Relaxed structures: LaSeO3F

In LaSeO3F, every F atom was replaced by H or Cl. Each began in the structure of LaSeO3F, and the atoms and the lattice relaxed within its symmetry.

LaSeO3F (P21/m), relaxed in BEEF-vdW (VASP):
{"group": "P2_1/m", "cell": {"a": 4.734, "b": 7.477, "c": 6.92, "beta": 97.99}, "sites": [["F", "2e", 0.4544, 0.25, 0.8436], ["La", "2e", 0.045, 0.75, 0.1453], ["O", "2e", 0.0746, 0.75, 0.5001], ["O", "4f", 0.0748, 0.0785, 0.1836], ["Se", "2e", 0.1813, 0.25, 0.3499]]}

LaSeO3F (P21/m), relaxed in r2SCAN+D4 (our DFT code):
{"group": "P2_1/m", "cell": {"a": 4.682, "b": 7.379, "c": 6.749, "beta": 100.58}, "sites": [["F", "2e", 0.4453, 0.25, 0.8415], ["La", "2e", 0.0532, 0.75, 0.1463], ["O", "2e", 0.0778, 0.75, 0.5065], ["O", "4f", 0.0901, 0.0786, 0.1885], ["Se", "2e", 0.1897, 0.25, 0.3599]]}

LaSeO3F (P21/m), relaxed in HISS (our DFT code):
{"group": "P2_1/m", "cell": {"a": 4.7, "b": 7.37, "c": 6.793, "beta": 96.56}, "sites": [["F", "2e", 0.4541, 0.25, 0.8447], ["La", "2e", 0.0465, 0.75, 0.1468], ["O", "2e", 0.0502, 0.75, 0.4989], ["O", "4f", 0.0798, 0.0808, 0.1832], ["Se", "2e", 0.1903, 0.25, 0.3421]]}

LaSeO3F (P21/m), relaxed in LDA (CP2K):
{"group": "P2_1/m", "cell": {"a": 4.616, "b": 7.33, "c": 6.661, "beta": 102.15}, "sites": [["F", "2e", 0.4307, 0.25, 0.8203], ["La", "2e", 0.0604, 0.75, 0.1446], ["O", "2e", 0.1069, 0.75, 0.5112], ["O", "4f", 0.0911, 0.0766, 0.1877], ["Se", "2e", 0.1825, 0.25, 0.3695]]}

LaSeO3H (P21/m), relaxed in PBEsol (our DFT code):
{"group": "P2_1/m", "cell": {"a": 4.627, "b": 7.334, "c": 6.637, "beta": 98.79}, "sites": [["H", "2e", 0.433, 0.25, 0.8076], ["La", "2e", 0.0553, 0.75, 0.1448], ["O", "2e", 0.0635, 0.75, 0.5028], ["O", "4f", 0.1079, 0.0766, 0.1828], ["Se", "2e", 0.2108, 0.25, 0.3575]]}

LaSeO3H (P21/m), relaxed in r2SCAN (our DFT code):
{"group": "P2_1/m", "cell": {"a": 4.665, "b": 7.376, "c": 6.776, "beta": 95.14}, "sites": [["H", "2e", 0.4519, 0.25, 0.8346], ["La", "2e", 0.0449, 0.75, 0.145], ["O", "2e", 0.0298, 0.75, 0.4945], ["O", "4f", 0.0936, 0.0785, 0.1795], ["Se", "2e", 0.2129, 0.25, 0.3385]]}

LaSeO3H (P21/m), relaxed in BEEF-vdW (VASP):
{"group": "P2_1/m", "cell": {"a": 4.67, "b": 7.458, "c": 6.886, "beta": 96.41}, "sites": [["H", "2e", 0.4537, 0.25, 0.8361], ["La", "2e", 0.043, 0.75, 0.1452], ["O", "2e", 0.0461, 0.75, 0.4956], ["O", "4f", 0.0899, 0.078, 0.1805], ["Se", "2e", 0.2054, 0.25, 0.344]]}

LaSeO3H (P21/m), relaxed in r2SCAN+D4 (our DFT code):
{"group": "P2_1/m", "cell": {"a": 4.631, "b": 7.356, "c": 6.718, "beta": 97.16}, "sites": [["H", "2e", 0.4435, 0.25, 0.8274], ["La", "2e", 0.051, 0.75, 0.145], ["O", "2e", 0.0456, 0.75, 0.4988], ["O", "4f", 0.1015, 0.0781, 0.1826], ["Se", "2e", 0.2128, 0.25, 0.3485]]}

LaSeO3Cl (P21/m), relaxed in PBEsol (our DFT code):
{"group": "P2_1/m", "cell": {"a": 5.643, "b": 7.325, "c": 6.72, "beta": 94.96}, "sites": [["Cl", "2e", 0.4603, 0.25, 0.8303], ["La", "2e", 0.0396, 0.75, 0.1433], ["O", "2e", 0.0253, 0.75, 0.4903], ["O", "4f", 0.0734, 0.0771, 0.1776], ["Se", "2e", 0.1751, 0.25, 0.339]]}

LaSeO3Cl (P21/m), relaxed in BEEF-vdW (VASP):
{"group": "P2_1/m", "cell": {"a": 5.731, "b": 7.428, "c": 6.872, "beta": 95.83}, "sites": [["Cl", "2e", 0.463, 0.25, 0.8379], ["La", "2e", 0.0382, 0.75, 0.1456], ["O", "2e", 0.0353, 0.75, 0.4929], ["O", "4f", 0.0667, 0.078, 0.1794], ["Se", "2e", 0.1656, 0.25, 0.3414]]}

LaSeO3Cl (P21/m), relaxed in r2SCAN+D4 (our DFT code):
{"group": "P2_1/m", "cell": {"a": 5.682, "b": 7.334, "c": 6.738, "beta": 94.78}, "sites": [["Cl", "2e", 0.4602, 0.25, 0.8361], ["La", "2e", 0.0412, 0.75, 0.1444], ["O", "2e", 0.0231, 0.75, 0.4922], ["O", "4f", 0.0735, 0.0782, 0.1793], ["Se", "2e", 0.1747, 0.25, 0.338]]}

LaSeO3Cl (P21/m), relaxed in HISS (our DFT code):
{"group": "P2_1/m", "cell": {"a": 5.708, "b": 7.32, "c": 6.721, "beta": 93.58}, "sites": [["Cl", "2e", 0.4634, 0.25, 0.8333], ["La", "2e", 0.0389, 0.75, 0.1466], ["O", "2e", 0.01, 0.75, 0.4924], ["O", "4f", 0.0745, 0.0802, 0.1774], ["Se", "2e", 0.1771, 0.25, 0.3302]]}

LaSeO3Cl (P21/m), relaxed in LDA (CP2K):
{"group": "P2_1/m", "cell": {"a": 5.596, "b": 7.285, "c": 6.655, "beta": 95.61}, "sites": [["Cl", "2e", 0.4531, 0.25, 0.8235], ["La", "2e", 0.0459, 0.75, 0.1405], ["O", "2e", 0.0341, 0.75, 0.4909], ["O", "4f", 0.0798, 0.0761, 0.1773], ["Se", "2e", 0.1777, 0.25, 0.3459]]}

LaSeO3H (P21/m), held on the lattice of LaSeO3F, relaxed in HSE06 (our DFT code):
{"group": "P2_1/m", "cell": {"a": 4.694, "b": 7.396, "c": 6.83, "beta": 96.44}, "sites": [["H", "2e", 0.4591, 0.25, 0.8404], ["La", "2e", 0.0391, 0.75, 0.1474], ["O", "2e", 0.0304, 0.75, 0.4952], ["O", "4f", 0.0843, 0.0799, 0.1801], ["Se", "2e", 0.2032, 0.25, 0.3384]]}

LaSeO3H (P21/m), held on the lattice of LaSeO3F, relaxed in PBEsol (our DFT code):
{"group": "P2_1/m", "cell": {"a": 4.655, "b": 7.374, "c": 6.766, "beta": 99.07}, "sites": [["H", "2e", 0.4466, 0.25, 0.8186], ["La", "2e", 0.0446, 0.75, 0.1458], ["O", "2e", 0.0561, 0.75, 0.499], ["O", "4f", 0.0909, 0.0775, 0.182], ["Se", "2e", 0.2014, 0.25, 0.3522]]}

LaSeO3H (P21/m), held on the lattice of LaSeO3F, relaxed in r2SCAN (our DFT code):
{"group": "P2_1/m", "cell": {"a": 4.693, "b": 7.404, "c": 6.8, "beta": 98.17}, "sites": [["H", "2e", 0.4519, 0.25, 0.8377], ["La", "2e", 0.0446, 0.75, 0.1462], ["O", "2e", 0.0429, 0.75, 0.4976], ["O", "4f", 0.0893, 0.0789, 0.1831], ["Se", "2e", 0.2036, 0.25, 0.3473]]}

LaSeO3H (P21/m), held on the lattice of LaSeO3F, relaxed in BEEF-vdW (VASP):
{"group": "P2_1/m", "cell": {"a": 4.734, "b": 7.477, "c": 6.919, "beta": 98.06}, "sites": [["H", "2e", 0.4555, 0.25, 0.8391], ["La", "2e", 0.0415, 0.75, 0.146], ["O", "2e", 0.0527, 0.75, 0.4972], ["O", "4f", 0.0839, 0.0783, 0.1822], ["Se", "2e", 0.1965, 0.25, 0.3478]]}

LaSeO3H (P21/m), held on the lattice of LaSeO3F, relaxed in r2SCAN+D4 (our DFT code):
{"group": "P2_1/m", "cell": {"a": 4.682, "b": 7.379, "c": 6.747, "beta": 100.7}, "sites": [["H", "2e", 0.4472, 0.25, 0.8371], ["La", "2e", 0.0483, 0.75, 0.1464], ["O", "2e", 0.055, 0.75, 0.5021], ["O", "4f", 0.0973, 0.0783, 0.1874], ["Se", "2e", 0.2047, 0.25, 0.3581]]}
